Relaxed structures: Fm-3m Pt(100) on Pnma SrCaSn(100)

13 cells of Pt(100) on 2 of SrCaSn(100), with [05-1] along [001]; the film is strained by +2.5% and −4.2% in the plane and +1.8% along its normal. The learned potential PET-MAD placed the film on the substrate, for up to three pairs of terminations. DFT then relaxed up to 6 Å on each side of the interface, with the rest of the substrate held and the rest of the film rigid, and the same atoms of each slab alone.

The interface (Ca24Pt78Sn24Sr24), relaxed in r2SCAN+rVV10:
150
Lattice="0 9.6068 0 -10.2823 0 0 0 0 50.4" pbc="T T F"
Sr -8.998 7.885 7.446
Sr -3.857 7.885 7.446
Ca -9.001 3.959 8.081
Ca -3.86 3.959 8.081
Sn -6.426 5.95 8.7
Sn -1.285 5.95 8.7
Sn -8.998 1.097 9.292
Sn -3.856 1.097 9.292
Ca -6.425 9.056 9.937
Ca -1.284 9.056 9.937
Sr -6.425 3.086 10.906
Sr -1.284 3.086 10.906
Sr -8.994 6.578 11.336
Sr -3.853 6.578 11.336
Ca -8.998 0.694 12.446
Ca -3.857 0.694 12.446
Sn -6.426 8.554 13.147
Sn -1.285 8.554 13.147
Sn -8.997 3.751 13.381
Sn -3.856 3.751 13.381
Ca -6.426 5.484 14.113
Ca -1.285 5.484 14.113
Sr -6.426 1.752 15.186
Sr -1.285 1.752 15.186
Sr -8.997 7.855 15.55
Sr -3.856 7.855 15.55
Ca -8.997 4.123 16.623
Ca -3.856 4.123 16.623
Sn -6.426 5.856 17.356
Sn -1.285 5.856 17.356
Sn -8.997 1.053 17.589
Sn -3.856 1.053 17.589
Ca -6.426 8.927 18.322
Ca -1.285 8.927 18.322
Sr -6.426 3.052 19.395
Sr -1.285 3.052 19.395
Sr -8.997 6.555 19.759
Sr -3.856 6.555 19.759
Ca -8.997 0.68 20.831
Ca -3.856 0.68 20.831
Sn -6.426 8.554 21.564
Sn -1.285 8.554 21.564
Sn -8.997 3.751 21.798
Sn -3.856 3.751 21.798
Ca -6.426 5.484 22.531
Ca -1.285 5.484 22.531
Sr -6.426 1.752 23.604
Sr -1.285 1.752 23.604
Sr -8.997 7.855 23.967
Sr -3.856 7.855 23.967
Ca -8.997 4.123 25.04
Ca -3.856 4.123 25.04
Sn -6.426 5.856 25.773
Sn -1.285 5.856 25.773
Sn -8.997 1.053 26.006
Sn -3.856 1.053 26.006
Ca -6.431 8.881 26.973
Ca -1.287 8.932 26.953
Sr -1.699 2.966 27.645
Sr -5.929 3.104 27.626
Sr -9.102 6.232 27.883
Sr -3.659 6.319 28.441
Sn -8.933 2.931 28.527
Ca -3.562 0.015 30.673
Sr -0.036 0.87 30.693
Sr -6.608 1.269 30.699
Sn -4.026 3.451 30.863
Ca -7.234 4.567 30.934
Ca -0.651 4.248 30.993
Ca -8.234 7.962 30.972
Sn -1.32 7.463 31.08
Sn -5.318 7.041 31.166
Pt -1.879 0.069 32.932
Pt -4.264 1.533 32.879
Pt -4.963 5.069 32.901
Pt -3.377 7.402 32.919
Pt -5.859 8.947 32.903
Pt -8.264 0.73 32.982
Pt -6.65 2.944 33.13
Pt -2.569 3.684 33.062
Pt -8.984 4.439 33.108
Pt -7.339 6.58 33.077
Pt -9.854 8.158 33.097
Pt -0.268 2.244 33.193
Pt -1.042 5.886 33.184
Pt -6.21 1.064 35.029
Pt -2.302 1.818 35.047
Pt -5.384 7.012 34.989
Pt -7.799 8.497 35.032
Pt -3.888 9.258 34.963
Pt -10.193 0.355 35.118
Pt -8.578 2.567 35.095
Pt -4.647 3.322 35.054
Pt -6.979 4.805 35.123
Pt -3.092 5.553 35.068
Pt -9.363 6.298 35.108
Pt -1.556 7.808 35.101
Pt -0.722 4.081 35.151
Pt -4.266 1.461 37.032
Pt -7.409 6.662 37.049
Pt -3.501 7.411 37.043
Pt -5.837 8.862 37.024
Pt -1.915 0.016 37.065
Pt -8.19 0.719 37.055
Pt -0.294 2.21 37.064
Pt -6.62 2.934 37.061
Pt -2.695 3.679 37.057
Pt -8.998 4.434 37.07
Pt -5.041 5.174 37.06
Pt -1.118 5.927 37.069
Pt -9.801 8.133 37.067
Pt -10.196 0.367 39.035
Pt -6.241 1.106 39.035
Pt -2.286 1.845 39.035
Pt -8.614 2.584 39.035
Pt -4.659 3.323 39.035
Pt -0.704 4.062 39.035
Pt -7.032 4.801 39.035
Pt -3.077 5.54 39.035
Pt -9.405 6.279 39.035
Pt -5.45 7.018 39.035
Pt -1.495 7.757 39.035
Pt -7.823 8.496 39.035
Pt -3.868 9.235 39.035
Pt -8.221 0.737 41.028
Pt -4.266 1.476 41.028
Pt -0.312 2.215 41.028
Pt -6.639 2.954 41.028
Pt -2.685 3.693 41.028
Pt -9.012 4.431 41.028
Pt -5.058 5.17 41.028
Pt -1.103 5.91 41.028
Pt -7.43 6.648 41.028
Pt -3.476 7.387 41.028
Pt -9.803 8.126 41.028
Pt -5.848 8.865 41.028
Pt -1.894 9.604 41.028
Pt -10.2 0.368 42.974
Pt -6.245 1.107 42.974
Pt -2.291 1.846 42.974
Pt -8.618 2.585 42.974
Pt -4.664 3.324 42.974
Pt -0.709 4.063 42.974
Pt -7.036 4.802 42.974
Pt -3.082 5.541 42.974
Pt -9.409 6.28 42.974
Pt -5.455 7.019 42.974
Pt -1.5 7.758 42.974
Pt -7.827 8.497 42.974
Pt -3.873 9.236 42.974

The strained slab of Fm-3m Pt(100) alone (Pt78), relaxed in r2SCAN+rVV10:
78
Lattice="0 9.6068 0 -10.2823 0 0 0 0 23.04" pbc="T T F"
Pt -1.872 0.03 6.605
Pt -8.2 0.769 6.604
Pt -4.245 1.508 6.604
Pt -0.29 2.247 6.604
Pt -6.617 2.986 6.604
Pt -2.662 3.724 6.605
Pt -8.99 4.464 6.605
Pt -5.035 5.203 6.605
Pt -1.081 5.942 6.605
Pt -7.409 6.681 6.605
Pt -3.454 7.42 6.604
Pt -9.781 8.159 6.605
Pt -5.827 8.897 6.605
Pt -10.18 0.399 8.547
Pt -6.225 1.138 8.547
Pt -2.27 1.877 8.548
Pt -8.597 2.616 8.548
Pt -4.642 3.355 8.548
Pt -0.688 4.093 8.548
Pt -7.015 4.832 8.548
Pt -3.061 5.572 8.548
Pt -9.388 6.311 8.548
Pt -5.434 7.05 8.548
Pt -1.479 7.789 8.548
Pt -7.807 8.528 8.547
Pt -3.852 9.267 8.548
Pt -1.878 0.028 10.525
Pt -8.206 0.767 10.525
Pt -4.251 1.506 10.525
Pt -0.296 2.245 10.525
Pt -6.624 2.984 10.525
Pt -2.669 3.723 10.525
Pt -8.996 4.462 10.525
Pt -5.042 5.201 10.525
Pt -1.087 5.94 10.525
Pt -7.415 6.679 10.525
Pt -3.46 7.418 10.525
Pt -9.788 8.157 10.525
Pt -5.833 8.896 10.525
Pt -10.185 0.397 12.514
Pt -6.23 1.136 12.514
Pt -2.276 1.875 12.514
Pt -8.603 2.614 12.514
Pt -4.649 3.353 12.514
Pt -0.694 4.092 12.514
Pt -7.021 4.831 12.514
Pt -3.067 5.57 12.514
Pt -9.394 6.309 12.514
Pt -5.439 7.048 12.514
Pt -1.485 7.787 12.514
Pt -7.812 8.526 12.514
Pt -3.858 9.265 12.514
Pt -1.883 0.028 14.508
Pt -8.211 0.767 14.508
Pt -4.256 1.506 14.508
Pt -0.301 2.245 14.508
Pt -6.629 2.984 14.508
Pt -2.674 3.723 14.508
Pt -9.002 4.462 14.508
Pt -5.047 5.201 14.508
Pt -1.092 5.94 14.508
Pt -7.42 6.679 14.508
Pt -3.465 7.418 14.508
Pt -9.793 8.157 14.508
Pt -5.838 8.896 14.508
Pt -10.19 0.398 16.454
Pt -6.235 1.137 16.454
Pt -2.28 1.876 16.454
Pt -8.608 2.615 16.454
Pt -4.653 3.354 16.454
Pt -0.698 4.093 16.454
Pt -7.026 4.832 16.454
Pt -3.071 5.571 16.454
Pt -9.399 6.31 16.454
Pt -5.444 7.049 16.454
Pt -1.489 7.788 16.454
Pt -7.817 8.527 16.454
Pt -3.862 9.266 16.454
